Relaxed crystal structures

Na2Nb4O7(SeO3)4 (P-1), relaxed in r2SCAN+rVV10:
{"group": "P-1", "cell": {"a": 3.921, "b": 10.134, "c": 10.847, "alpha": 105.71, "beta": 89.82, "gamma": 98.29}, "sites": [["Na", "2i", 0.2808, 0.4403, 0.3592], ["Nb", "2i", 0.0673, 0.052, 0.1828], ["Nb", "2i", 0.1691, 0.3191, 0.7963], ["Se", "2i", 0.1578, 0.6802, 0.917], ["Se", "2i", 0.2142, 0.7815, 0.5124], ["O", "1a", 0, 0, 0], ["O", "2i", 0.046, 0.132, 0.7996], ["O", "2i", 0.0648, 0.1458, 0.3759], ["O", "2i", 0.1087, 0.2608, 0.1723], ["O", "2i", 0.1121, 0.2825, 0.6091], ["O", "2i", 0.1494, 0.3806, 0.9899], ["O", "2i", 0.205, 0.5316, 0.8035], ["O", "2i", 0.2568, 0.6346, 0.546], ["O", "2i", 0.3658, 0.6679, 0.2064], ["O", "2i", 0.4653, 0.9286, 0.8059]]}

NaNi3CoO8 (P-3m1), relaxed in r2SCAN+rVV10:
{"group": "P-3m1", "cell": {"a": 5.552, "c": 9.836}, "sites": [["Na", "2d", "1/3", "2/3", 0.5028], ["Co", "2d", "1/3", "2/3", 0.2189], ["Ni", "6i", 0.8342, 0.1658, 0.2222], ["O", "2c", 0, 0, 0.3209], ["O", "6i", 0.5006, 0.4994, 0.3221], ["O", "2d", "1/3", "2/3", 0.873], ["O", "6i", 0.165, 0.835, 0.1267]]}

NaNi3AlO8 (P-3m1), relaxed in r2SCAN+rVV10:
{"group": "P-3m1", "cell": {"a": 5.555, "c": 9.918}, "sites": [["Na", "2d", "1/3", "2/3", 0.5062], ["Al", "2d", "1/3", "2/3", 0.2146], ["Ni", "6i", 0.8342, 0.1658, 0.2242], ["O", "2c", 0, 0, 0.3208], ["O", "6i", 0.4994, 0.5006, 0.3229], ["O", "2d", "1/3", "2/3", 0.8695], ["O", "6i", 0.1625, 0.8375, 0.1281]]}

Na2MgAl10O17 (R3m), relaxed in r2SCAN+rVV10:
{"group": "R3m", "cell": {"a": 5.628, "c": 33.409}, "sites": [["Na", "3a", 0, 0, 0.1717], ["Na", "3a", 0, 0, 0.8155], ["Mg", "3a", 0, 0, 0.3461], ["Al", "3a", 0, 0, 0.6462], ["Al", "3a", 0, 0, -0.0024], ["Al", "3a", 0, 0, 0.444], ["Al", "3a", 0, 0, 0.5452], ["Al", "9b", 0.8359, 0.1641, 0.0669], ["Al", "9b", 0.1686, 0.8314, 0.9244], ["O", "9b", 0.1484, 0.8516, 0.0322], ["O", "9b", 0.843, 0.157, 0.9616], ["O", "3a", 0, 0, 0.2878], ["O", "3a", 0, 0, 0.6996], ["O", "3a", 0, 0, 0.0966], ["O", "3a", 0, 0, 0.8989], ["O", "9b", 0.1626, 0.8374, 0.2291], ["O", "9b", 0.8394, 0.1606, 0.7613], ["O", "3a", 0, 0, 0.4947]]}

Na2Ni5Co2O14 (C2), relaxed in r2SCAN+rVV10:
{"group": "C2", "cell": {"a": 12.716, "b": 7.358, "c": 10.853, "beta": 113.08}, "sites": [["Na", "4c", 0.1858, 0.5, 0.5009], ["Na", "2b", 0, 0.1988, 0.5], ["Na", "2b", 0, 0.7906, 0.5], ["Co", "4c", 0.071, 0.4942, 0.2215], ["Co", "4c", 0.9278, 0.7794, 0.2217], ["Ni", "4c", 0.2865, 0.5659, 0.2261], ["Ni", "4c", 0.0013, 0.1367, 0.2248], ["Ni", "4c", 0.7147, 0.7089, 0.2248], ["Ni", "4c", 0.8587, 0.4229, 0.2262], ["Ni", "4c", 0.6438, 0.3507, 0.2275], ["O", "4c", 0.9385, -0.0043, 0.3236], ["O", "4c", 0.797, 0.2794, 0.3281], ["O", "4c", 0.6517, 0.5672, 0.3237], ["O", "4c", 0.8664, 0.6348, 0.3245], ["O", "4c", 0.0811, 0.7084, 0.324], ["O", "4c", 0.2252, 0.4211, 0.3216], ["O", "4c", 0.0105, 0.352, 0.3238], ["O", "4c", 0.8507, 0.2089, 0.1322], ["O", "4c", 0.7078, 0.4926, 0.1328], ["O", "4c", 0.0652, 0.2774, 0.1308], ["O", "4c", 0.9197, 0.5634, 0.1306], ["O", "4c", 0.7774, 0.8533, 0.1307], ["O", "4c", 0.1372, 0.64, 0.1324], ["O", "4c", 0.4941, 0.4231, 0.1315]]}

Na2Mn3O7 (P-1), relaxed in r2SCAN+rVV10:
{"group": "P-1", "cell": {"a": 7.453, "b": 7.5, "c": 6.367, "alpha": 120.44, "beta": 79.09, "gamma": 119.77}, "sites": [["Na", "2i", 0.0296, 0.2044, 0.4492], ["Na", "2i", 0.3782, 0.6877, 0.5082], ["Mn", "2i", 0.4174, 0.1419, 0.0018], ["Mn", "2i", 0.8595, 0.2778, -0.0009], ["Mn", "2i", 0.2775, 0.4148, -0.0116], ["O", "2i", 0.275, 0.3019, 0.189], ["O", "2i", 0.8042, 0.1417, 0.1902], ["O", "2i", 0.9613, 0.8259, 0.1996], ["O", "2i", 0.6801, 0.4155, 0.1813], ["O", "2i", 0.1095, 0.5562, 0.182], ["O", "2i", 0.5394, 0.7082, 0.1809], ["O", "2i", 0.3892, 0.9885, 0.1802]]}

Na2MgNi6O14 (C2), relaxed in r2SCAN+rVV10:
{"group": "C2", "cell": {"a": 12.816, "b": 7.408, "c": 10.365, "beta": 106}, "sites": [["Na", "4c", 0.1845, 0.5, 0.5027], ["Na", "2b", 0, 0.1971, 0.5], ["Na", "2b", 0, 0.788, 0.5], ["Ni", "4c", 0.1023, 0.4909, 0.2234], ["Mg", "4c", 0.9547, 0.7767, 0.2017], ["Ni", "4c", 0.3169, 0.5634, 0.2278], ["Ni", "4c", 0.0328, 0.1343, 0.2259], ["Ni", "4c", 0.7453, 0.7072, 0.2265], ["Ni", "4c", 0.8896, 0.4189, 0.227], ["Ni", "4c", 0.676, 0.3495, 0.2291], ["O", "4c", 0.957, -0.0006, 0.3232], ["O", "4c", 0.8182, 0.2776, 0.3291], ["O", "4c", 0.6713, 0.5635, 0.3247], ["O", "4c", 0.8828, 0.6272, 0.3248], ["O", "4c", 0.1055, 0.7015, 0.3238], ["O", "4c", 0.2441, 0.4193, 0.3236], ["O", "4c", 0.0313, 0.3515, 0.3246], ["O", "4c", 0.8914, 0.2026, 0.1339], ["O", "4c", 0.751, 0.492, 0.1348], ["O", "4c", 0.1061, 0.2765, 0.1326], ["O", "4c", 0.9636, 0.5367, 0.1241], ["O", "4c", 0.8038, 0.858, 0.126], ["O", "4c", 0.1771, 0.6383, 0.1333], ["O", "4c", 0.5465, 0.4367, 0.1267]]}

Na2Ni5Co2O14 (P-3), relaxed in r2SCAN+rVV10:
{"group": "P-3", "cell": {"a": 7.394, "c": 14.268}, "sites": [["Na", "6g", 0.4133, 0.1382, 0.4994], ["Co", "6g", 0.476, 0.3811, 0.3132], ["Ni", "6g", 0.0468, 0.2377, 0.3143], ["Ni", "2d", "1/3", "2/3", 0.3148], ["Ni", "1a", 0, 0, 0], ["Ni", "6g", 0.1432, 0.4286, 0.0005], ["O", "6g", 0.2378, 0.1895, 0.3837], ["O", "6g", 0.0968, 0.4751, 0.3866], ["O", "2d", "1/3", "2/3", 0.6132], ["O", "2c", 0, 0, 0.2488], ["O", "6g", 0.4265, 0.1423, 0.2498], ["O", "6g", 0.57, 0.8552, 0.2496], ["O", "6g", 0.191, 0.2373, 0.0654], ["O", "6g", 0.4772, 0.0954, 0.0648], ["O", "2d", "1/3", "2/3", 0.066]]}

Na3Ni4Co3O14 (R-3), no spin, relaxed in r2SCAN+rVV10:
{"group": "R-3", "cell": {"a": 7.43, "c": 28.731}, "sites": [["Na", "18f", 0.4135, 0.1384, 0.4997], ["Co", "18f", 0.4759, 0.3808, 0.4075], ["Ni", "18f", 0.0467, 0.2378, 0.4081], ["Ni", "6c", 0, 0, 0.7418], ["O", "18f", 0.2378, 0.1896, 0.4424], ["O", "18f", 0.0965, 0.4753, 0.4438], ["O", "6c", 0, 0, 0.8895], ["O", "6c", 0, 0, 0.3759], ["O", "18f", 0.427, 0.142, 0.3761], ["O", "18f", 0.5702, 0.855, 0.3762]]}

Na3Ni11Co3O28 (P1), relaxed in r2SCAN+rVV10:
{"group": "P1", "cell": {"a": 7.339, "b": 7.341, "c": 10.779, "alpha": 88.07, "beta": 109.73, "gamma": 120.02}, "sites": [["Na", "1a", 0.38, 0.7, 0.501], ["Na", "1a", 0.6812, 0.3584, 0.5001], ["Na", "1a", 0.0133, 0.1785, 0.4988], ["Co", "1a", 0.1902, 0.5956, 0.224], ["Co", "1a", 0.875, 0.4152, 0.7858], ["Co", "1a", 0.7627, 0.3099, 0.227], ["Ni", "1a", 0.9067, 0.7378, 0.2293], ["Ni", "1a", 0.1577, 0.8418, 0.7796], ["Ni", "1a", 0.6206, 0.8817, 0.2281], ["Ni", "1a", 0.4434, 0.2716, 0.7804], ["Ni", "1a", 0.0495, 0.1677, 0.2272], ["Ni", "1a", 1.0153, 0.1281, 0.7826], ["Ni", "1a", 0.4769, 0.4529, 0.2271], ["Ni", "1a", 0.5872, 0.9865, 0.7814], ["Ni", "1a", 0.3009, 0.5573, 0.7809], ["Ni", "1a", 0.3354, 1.0243, 0.229], ["Ni", "1a", 0.7294, 0.6995, 0.7804], ["O", "1a", 0.9195, 0.956, 0.3243], ["O", "1a", 0.1442, 0.0555, 0.6848], ["O", "1a", 0.635, 0.0969, 0.3289], ["O", "1a", 0.4289, 0.4835, 0.6812], ["O", "1a", 0.3491, 0.2425, 0.3255], ["O", "1a", 0.7165, 0.9148, 0.684], ["O", "1a", 0.7756, 0.526, 0.3254], ["O", "1a", 0.2873, 0.7674, 0.6831], ["O", "1a", 0.2045, 0.8116, 0.3245], ["O", "1a", 0.8597, 0.6265, 0.6859], ["O", "1a", 0.4913, 0.6692, 0.3242], ["O", "1a", 0.5746, 0.1988, 0.6859], ["O", "1a", 0.0657, 0.3826, 0.3264], ["O", "1a", 1.0025, 0.3396, 0.6843], ["O", "1a", 0.7533, 0.0939, 0.1342], ["O", "1a", 0.3121, 0.344, 0.875], ["O", "1a", 0.4645, 0.2363, 0.1345], ["O", "1a", 0.5976, 0.7721, 0.8741], ["O", "1a", 0.181, 0.3792, 0.1325], ["O", "1a", 0.8828, 0.1976, 0.8766], ["O", "1a", 0.8934, 0.5247, 0.135], ["O", "1a", 0.1739, 0.6325, 0.875], ["O", "1a", 0.609, 0.6665, 0.1338], ["O", "1a", 0.4541, 0.0585, 0.8743], ["O", "1a", 0.3251, 0.813, 0.1337], ["O", "1a", 0.7381, 0.4878, 0.8748], ["O", "1a", 1.0378, 0.9506, 0.1344], ["O", "1a", 0.0274, 0.9138, 0.8747]]}

Na3Ni11Co3O28 (P1), relaxed in r2SCAN+rVV10:
{"group": "P1", "cell": {"a": 7.344, "b": 7.339, "c": 9.848, "alpha": 89.69, "beta": 90.43, "gamma": 119.99}, "sites": [["Na", "1a", 0.345, 0.655, 0.503], ["Na", "1a", 0.3082, 0.1794, 0.4992], ["Na", "1a", 0.83, 0.046, 0.5005], ["Co", "1a", 0.3726, 0.6614, 0.2128], ["Co", "1a", 0.2746, 0.1847, 0.781], ["Co", "1a", 0.8461, 0.0427, 0.7808], ["Ni", "1a", 0.8011, 0.803, 0.218], ["Ni", "1a", 0.2304, 0.947, 0.2164], ["Ni", "1a", 0.0871, 0.2332, 0.2156], ["Ni", "1a", 0.9442, 0.5185, 0.2183], ["Ni", "1a", 0.5169, 0.3765, 0.2163], ["Ni", "1a", 0.6584, 0.0897, 0.216], ["Ni", "1a", 0.7035, 0.3283, 0.7762], ["Ni", "1a", 0.1312, 0.4696, 0.777], ["Ni", "1a", 0.5614, 0.6128, 0.776], ["Ni", "1a", 0.9882, 0.7565, 0.7739], ["Ni", "1a", 0.417, 0.8993, 0.7782], ["O", "1a", 0.0418, -0.0025, 0.3175], ["O", "1a", 0.4689, 0.1355, 0.3143], ["O", "1a", 0.8988, 0.2789, 0.3152], ["O", "1a", 0.7525, 0.5653, 0.3151], ["O", "1a", 0.6126, 0.853, 0.3157], ["O", "1a", 0.1836, 0.7095, 0.3135], ["O", "1a", 0.3251, 0.4204, 0.3156], ["O", "1a", 0.0363, -0.004, 0.677], ["O", "1a", 0.4665, 0.1361, 0.6802], ["O", "1a", 0.8939, 0.2806, 0.6791], ["O", "1a", 0.7478, 0.5655, 0.6769], ["O", "1a", 0.6037, 0.8503, 0.6767], ["O", "1a", 0.1801, 0.711, 0.6774], ["O", "1a", 0.3204, 0.4229, 0.6761], ["O", "1a", 0.2767, 0.1852, 0.1212], ["O", "1a", 0.8482, 0.0421, 0.1217], ["O", "1a", 0.7062, 0.329, 0.1222], ["O", "1a", 0.1313, 0.4697, 0.1212], ["O", "1a", 0.5659, 0.6141, 0.1216], ["O", "1a", 0.9899, 0.7561, 0.1229], ["O", "1a", 0.4197, 0.9018, 0.1206], ["O", "1a", 0.3705, 0.66, 0.8724], ["O", "1a", 0.7988, 0.8001, 0.8712], ["O", "1a", 0.2257, 0.9433, 0.8726], ["O", "1a", 0.0853, 0.2349, 0.8738], ["O", "1a", 0.9424, 0.5194, 0.8706], ["O", "1a", 0.5171, 0.378, 0.8723], ["O", "1a", 0.6549, 0.0903, 0.8737]]}

Na3Ni11Co3O28 (P1), relaxed in r2SCAN+rVV10:
{"group": "P1", "cell": {"a": 7.331, "b": 7.33, "c": 10.998, "alpha": 89.86, "beta": 89.91, "gamma": 120.02}, "sites": [["Na", "1a", 0.3333, 0.6667, 0.5], ["Na", "1a", 0.003, 0.0046, 0.5005], ["Na", "1a", 0.6654, 0.3324, 0.0093], ["Co", "1a", 0.0009, 0.0004, 0.2466], ["Co", "1a", 0.0001, 0.0006, 0.7622], ["Co", "1a", 0.4301, 0.1434, 0.2551], ["Ni", "1a", 0.8584, 0.2861, 0.2554], ["Ni", "1a", 0.7153, 0.572, 0.2555], ["Ni", "1a", 0.5728, 0.8566, 0.2506], ["Ni", "1a", 0.145, 0.7163, 0.2507], ["Ni", "1a", 0.2857, 0.4285, 0.2507], ["Ni", "1a", 0.4285, 0.1432, 0.7541], ["Ni", "1a", 0.8576, 0.2865, 0.7541], ["Ni", "1a", 0.7143, 0.5723, 0.7541], ["Ni", "1a", 0.5719, 0.857, 0.7587], ["Ni", "1a", 0.1438, 0.7161, 0.7587], ["Ni", "1a", 0.2847, 0.4289, 0.7588], ["O", "1a", 0.2352, 0.1915, 0.3384], ["O", "1a", 0.8091, 0.045, 0.339], ["O", "1a", 0.6692, 0.3344, 0.3424], ["O", "1a", 0.0994, 0.4766, 0.3404], ["O", "1a", 0.5232, 0.6209, 0.3405], ["O", "1a", 0.9556, 0.7647, 0.3391], ["O", "1a", 0.379, 0.8992, 0.3399], ["O", "1a", 0.2367, 0.1918, 0.6711], ["O", "1a", 0.8101, 0.0467, 0.6711], ["O", "1a", 0.6674, 0.3346, 0.6671], ["O", "1a", 0.0997, 0.4785, 0.6695], ["O", "1a", 0.5233, 0.6229, 0.6695], ["O", "1a", 0.9552, 0.7653, 0.671], ["O", "1a", 0.3789, 0.9021, 0.6694], ["O", "1a", 0.335, 0.6683, 0.1644], ["O", "1a", 0.7596, 0.8059, 0.1646], ["O", "1a", 0.1952, 0.953, 0.1654], ["O", "1a", 0.0488, 0.2427, 0.1647], ["O", "1a", 0.902, 0.5224, 0.1669], ["O", "1a", 0.4807, 0.3825, 0.1673], ["O", "1a", 0.6244, 0.0995, 0.1671], ["O", "1a", 0.333, 0.6668, 0.8445], ["O", "1a", 0.7577, 0.8049, 0.8442], ["O", "1a", 0.1949, 0.9534, 0.8442], ["O", "1a", 0.0463, 0.242, 0.8443], ["O", "1a", 0.9003, 0.5217, 0.8421], ["O", "1a", 0.478, 0.3791, 0.8422], ["O", "1a", 0.6206, 0.0994, 0.8421]]}

Na3Ni11Co3O28 (P1), relaxed in r2SCAN+rVV10:
{"group": "P1", "cell": {"a": 9.98, "b": 9.588, "c": 6.408, "alpha": 75.6, "beta": 111.05, "gamma": 76.1}, "sites": [["Na", "1a", 0.1443, 0.8798, 0.505], ["Na", "1a", 0.4292, 0.3093, 0.5064], ["Na", "1a", 0.86, 0.456, 0.5041], ["Co", "1a", -0.0036, 0.0042, -0.007], ["Co", "1a", 0.2833, 0.4322, -0.0052], ["Co", "1a", 0.7102, 0.5763, -0.0078], ["Ni", "1a", 0.2871, 0.9291, 0.0082], ["Ni", "1a", 0.5719, 0.8586, 0.0037], ["Ni", "1a", 0.8554, 0.7886, 0.0002], ["Ni", "1a", 0.1432, 0.7157, 0.0052], ["Ni", "1a", 0.4291, 0.6436, 0.0065], ["Ni", "1a", 0.0001, 0.5015, 0.0045], ["Ni", "1a", 0.5722, 0.358, 0.007], ["Ni", "1a", 0.8579, 0.2875, 0.0049], ["Ni", "1a", 0.1432, 0.2155, 0.0065], ["Ni", "1a", 0.4303, 0.1428, 0.0101], ["Ni", "1a", 0.7158, 0.0714, 0.0083], ["O", "1a", 0.1906, 0.0081, 0.1746], ["O", "1a", 0.4784, 0.9357, 0.179], ["O", "1a", 0.7637, 0.8641, 0.1757], ["O", "1a", 0.0475, 0.7961, 0.172], ["O", "1a", 0.3348, 0.7222, 0.1792], ["O", "1a", 0.6212, 0.6519, 0.1726], ["O", "1a", 0.9042, 0.581, 0.1713], ["O", "1a", 0.1922, 0.508, 0.1742], ["O", "1a", 0.477, 0.4368, 0.1757], ["O", "1a", 0.7629, 0.3674, 0.1741], ["O", "1a", 0.0489, 0.2937, 0.1781], ["O", "1a", 0.3346, 0.224, 0.1761], ["O", "1a", 0.6216, 0.1502, 0.1808], ["O", "1a", 0.907, 0.079, 0.1741], ["O", "1a", 0.8039, 0.996, 0.83], ["O", "1a", 0.5228, 0.0672, 0.8358], ["O", "1a", 0.2381, 0.1366, 0.8359], ["O", "1a", 0.9503, 0.2141, 0.8289], ["O", "1a", 0.6648, 0.2795, 0.8333], ["O", "1a", 0.3832, 0.348, 0.8314], ["O", "1a", 0.0905, 0.4225, 0.8298], ["O", "1a", 0.8102, 0.4928, 0.8282], ["O", "1a", 0.5182, 0.5655, 0.8305], ["O", "1a", 0.2364, 0.642, 0.8302], ["O", "1a", 0.9515, 0.7086, 0.8311], ["O", "1a", 0.6633, 0.7846, 0.8284], ["O", "1a", 0.3788, 0.8517, 0.8337], ["O", "1a", 0.0971, 0.9212, 0.8293]]}

Na3Ni11Co3O28 (P1), no spin, relaxed in r2SCAN+rVV10:
{"group": "P1", "cell": {"a": 9.977, "b": 9.587, "c": 5.787, "alpha": 74.1, "beta": 86.29, "gamma": 76.09}, "sites": [["Na", "1a", 0, 0.916, 0.505], ["Na", "1a", 0.2844, 0.345, 0.5055], ["Na", "1a", 0.714, 0.491, 0.5041], ["Co", "1a", 0, 0.0031, -0.0028], ["Co", "1a", 0.2858, 0.4318, -0.0028], ["Co", "1a", 0.7139, 0.5748, -0.0044], ["Ni", "1a", 0.2862, 0.9301, 0.0007], ["Ni", "1a", 0.5716, 0.8591, 0.0023], ["Ni", "1a", 0.8565, 0.7875, 0.0043], ["Ni", "1a", 0.1433, 0.7158, 0.0042], ["Ni", "1a", 0.4281, 0.6454, 0.0001], ["Ni", "1a", -0.0001, 0.5019, -0.0005], ["Ni", "1a", 0.5713, 0.3584, 0.0043], ["Ni", "1a", 0.8579, 0.2871, 0.0054], ["Ni", "1a", 0.1422, 0.2159, 0.0061], ["Ni", "1a", 0.429, 0.1435, 0.0066], ["Ni", "1a", 0.714, 0.0732, 0.002], ["O", "1a", 0.1431, 0.0201, 0.1736], ["O", "1a", 0.4278, 0.9487, 0.1737], ["O", "1a", 0.7144, 0.8789, 0.1743], ["O", "1a", 0.0001, 0.8072, 0.175], ["O", "1a", 0.2864, 0.7359, 0.1729], ["O", "1a", 0.572, 0.6645, 0.1713], ["O", "1a", 0.8575, 0.5918, 0.172], ["O", "1a", 0.1424, 0.5206, 0.1727], ["O", "1a", 0.4286, 0.4503, 0.1737], ["O", "1a", 0.7134, 0.379, 0.1742], ["O", "1a", 0, 0.3078, 0.1762], ["O", "1a", 0.2863, 0.2356, 0.176], ["O", "1a", 0.5722, 0.1627, 0.1755], ["O", "1a", 0.8573, 0.0918, 0.1738], ["O", "1a", 0.8557, 0.9815, 0.8291], ["O", "1a", 0.5704, 0.0544, 0.8334], ["O", "1a", 0.2854, 0.1271, 0.8317], ["O", "1a", 0.0001, 0.1996, 0.8319], ["O", "1a", 0.7147, 0.2696, 0.8309], ["O", "1a", 0.4301, 0.3369, 0.83], ["O", "1a", 0.1422, 0.4093, 0.829], ["O", "1a", 0.8579, 0.4804, 0.8281], ["O", "1a", 0.5698, 0.5524, 0.8274], ["O", "1a", 0.2848, 0.628, 0.8299], ["O", "1a", -0.0002, 0.6987, 0.8294], ["O", "1a", 0.7145, 0.7711, 0.83], ["O", "1a", 0.4289, 0.8401, 0.8307], ["O", "1a", 0.1437, 0.9093, 0.8286]]}
